Relaxed surfaces of FeGa5 (I4/mcm)

Miller indices refer to the conventional cell with roughly a = 6.3 Å, c = 9.7 Å. A slab's termination, or an adsorbate's site, needn't be the most stable one. Unless it was free, the lattice is the bulk crystal's, which may come from another functional.

A (110) slab (4 Fe and 20 Ga atoms, net moment 5.6 μB), relaxed in RPBE with the first 10 atoms held:
24
Lattice="6.6743 0 0 -0.3706 6.664 0 0 0 21.9026" pbc="T T F"
Ga 5.042 0.329 10.246
Ga 4.784 3.003 10.246
Ga 2.733 4.944 10.246
Ga 0.049 5.052 10.246
Ga 2.602 0.696 11.657
Ga 0.55 2.636 11.657
Ga 0 0 12.539
Fe 4.913 1.666 12.539
Ga 3.152 3.332 12.539
Fe 1.391 4.998 12.539
Ga 5.795 3.989 7.247
Ga 3.661 6.007 7.247
Ga 0.015 0.016 7.71
Ga 3.136 3.316 7.71
Fe 4.913 1.666 8.094
Fe 1.391 4.998 8.094
Ga 2.533 0.761 8.772
Ga 0.619 2.571 8.772
Ga 5.736 4.044 13.431
Ga 3.719 5.952 13.431
Ga 6.307 1.609 14.841
Ga 3.52 1.723 14.841
Ga 1.525 3.61 14.841
Ga 1.257 6.386 14.841

A (110) slab (4 Fe and 20 Ga atoms, net moment 5.3 μB), relaxed in RPBE with the first 12 atoms held:
24
Lattice="6.6743 0 0 -0.3706 6.664 0 0 0 21.9026" pbc="T T F"
Ga 5.795 3.989 5.997
Ga 3.661 6.007 5.997
Ga 0.015 0.016 6.46
Ga 3.136 3.316 6.46
Fe 4.913 1.666 6.844
Fe 1.391 4.998 6.844
Ga 2.533 0.761 7.522
Ga 0.619 2.571 7.522
Ga 5.042 0.329 8.996
Ga 4.784 3.003 8.996
Ga 2.733 4.944 8.996
Ga 0.049 5.052 8.996
Ga 2.685 0.617 10.597
Ga 0.467 2.715 10.597
Ga 0.022 0.023 11.236
Fe 4.913 1.666 11.249
Ga 3.13 3.309 11.236
Fe 1.391 4.998 11.249
Ga 5.696 4.082 12.404
Ga 3.759 5.914 12.404
Ga 6.293 1.584 13.614
Ga 3.533 1.748 13.614
Ga 1.549 3.625 13.614
Ga 1.232 6.371 13.614

A (110) slab with H added as an adsorbate (4 Fe, 20 Ga and 1 H atoms, net moment 4.6 μB), relaxed in RPBE with the first 12 atoms held:
25
Lattice="6.6743 0 0 -0.3706 6.664 0 0 0 21.9026" pbc="T T F"
Ga 6.307 1.609 5.811
Ga 3.52 1.723 5.811
Ga 1.525 3.61 5.811
Ga 1.257 6.386 5.811
Ga 5.736 4.044 7.222
Ga 3.719 5.952 7.222
Ga 0 0 8.113
Fe 4.913 1.666 8.113
Ga 3.152 3.332 8.113
Fe 1.391 4.998 8.113
Ga 2.602 0.696 8.996
Ga 0.55 2.636 8.996
Ga 5.086 0.322 10.432
Ga 4.748 2.99 10.44
Ga 2.75 4.917 10.4
Ga 0.045 5.072 10.375
Ga 0.634 2.572 11.802
Ga 2.576 0.759 11.878
Fe 1.386 4.983 12.531
Fe 4.938 1.659 12.623
Ga 0.039 0.028 12.883
Ga 3.112 3.277 12.95
Ga 5.781 3.925 13.361
Ga 3.692 6.008 13.39
H 5.388 1.807 14.106

A (110) slab with CO added as an adsorbate (1 C, 4 Fe, 20 Ga and 1 O atoms, net moment 3.7 μB), relaxed in RPBE with the first 12 atoms held:
26
Lattice="6.6743 0 0 -0.3706 6.664 0 0 0 21.9026" pbc="T T F"
Ga 6.307 1.609 5.811
Ga 3.52 1.723 5.811
Ga 1.525 3.61 5.811
Ga 1.257 6.386 5.811
Ga 5.736 4.044 7.222
Ga 3.719 5.952 7.222
Ga 0 0 8.113
Fe 4.913 1.666 8.113
Ga 3.152 3.332 8.113
Fe 1.391 4.998 8.113
Ga 2.602 0.696 8.996
Ga 0.55 2.636 8.996
Ga 5.071 0.338 10.431
Ga 4.758 2.998 10.43
Ga 2.759 4.918 10.364
Ga 0.025 5.08 10.363
Ga 2.559 0.746 11.87
Ga 0.598 2.591 11.868
Fe 1.392 5.001 12.474
Ga 0.072 0.063 12.81
Fe 4.916 1.669 12.772
Ga 3.083 3.275 12.811
Ga 5.769 4.089 13.283
Ga 3.692 5.911 13.283
C 4.918 1.673 14.536
O 4.92 1.675 15.712

A (110) slab (4 Fe and 20 Ga atoms, net moment 5.7 μB), relaxed in RPBE with the first 12 atoms held:
24
Lattice="6.6743 0 0 -0.3706 6.664 0 0 0 21.9026" pbc="T T F"
Ga 6.307 1.609 5.811
Ga 3.52 1.723 5.811
Ga 1.525 3.61 5.811
Ga 1.257 6.386 5.811
Ga 5.736 4.044 7.222
Ga 3.719 5.952 7.222
Ga 0 0 8.113
Fe 4.913 1.666 8.113
Ga 3.152 3.332 8.113
Fe 1.391 4.998 8.113
Ga 2.602 0.696 8.996
Ga 0.55 2.636 8.996
Ga 5.069 0.319 10.406
Ga 4.756 3.011 10.406
Ga 2.742 4.916 10.406
Ga 0.037 5.079 10.405
Ga 2.535 0.756 11.872
Ga 0.614 2.573 11.872
Fe 4.912 1.665 12.552
Fe 1.389 4.996 12.551
Ga 0.016 0.017 12.938
Ga 3.133 3.312 12.938
Ga 5.791 3.99 13.397
Ga 3.662 6.004 13.397
